Relaxed point defects in In2SbTe (P4/mmm)

Each is one defect in a periodic cell, named by the atoms that it adds and removes. Nearby atoms may have rearranged, and its site needn't be the most stable one. Unless it was free, the lattice is the bulk crystal's, which may come from another functional.

One Te vacancy (In24Sb12Te11), relaxed in r2SCAN+rVV10:
47
Lattice="-4.3235 -8.6471 -6.1004 8.6471 -4.3235 -6.1004 -8.6471 8.6471 24.4015" pbc="T T T"
In 2.168 -10.825 -9.148
Te 2.134 -10.799 -6.104
In 0.024 -8.669 -6.101
Te 6.498 -6.478 -6.126
In 8.609 -4.348 -6.108
Sb -0.018 -8.618 -3.072
In 2.153 -6.484 -3.064
Sb -0.013 -4.337 -3.071
In -2.162 -6.482 -2.999
Sb 4.316 -4.324 -3.05
Te -2.156 -6.475 -0.01
Te 2.162 -6.484 0
In -4.333 -4.334 0.002
In 0.001 -4.33 0.01
In 4.317 -4.331 -0.008
Te 2.164 -2.162 0.012
Sb -4.334 -4.325 3.047
In -2.16 -2.163 3.028
In 2.156 -2.147 3.047
Sb 0.008 0.016 3.023
In -2.164 -6.48 3.072
Sb 0.011 -4.318 3.053
In -8.641 -4.313 6.108
In -4.324 -4.314 6.09
In 0.009 -4.31 6.098
Te -2.167 -2.169 6.11
In 0 0.002 6.1
In -2.162 -2.162 9.099
Sb -4.31 -4.307 9.171
In -6.477 -2.16 9.164
Sb -4.305 -0.025 9.172
Sb -0.008 -0.013 9.178
In -2.156 2.15 9.153
Te -6.508 -2.164 12.212
In -4.348 0.026 12.201
Te -6.457 2.155 12.204
Te -2.164 2.166 12.189
Sb -4.314 -0.03 15.229
In -2.172 2.145 15.232
In -6.492 2.181 15.249
Sb -8.656 0.033 15.272
Sb -4.316 4.327 15.251
Te -6.463 2.168 18.29
In -4.324 4.325 18.301
In -8.609 4.351 18.308
Te -6.498 6.481 18.326
In -6.475 6.506 21.37
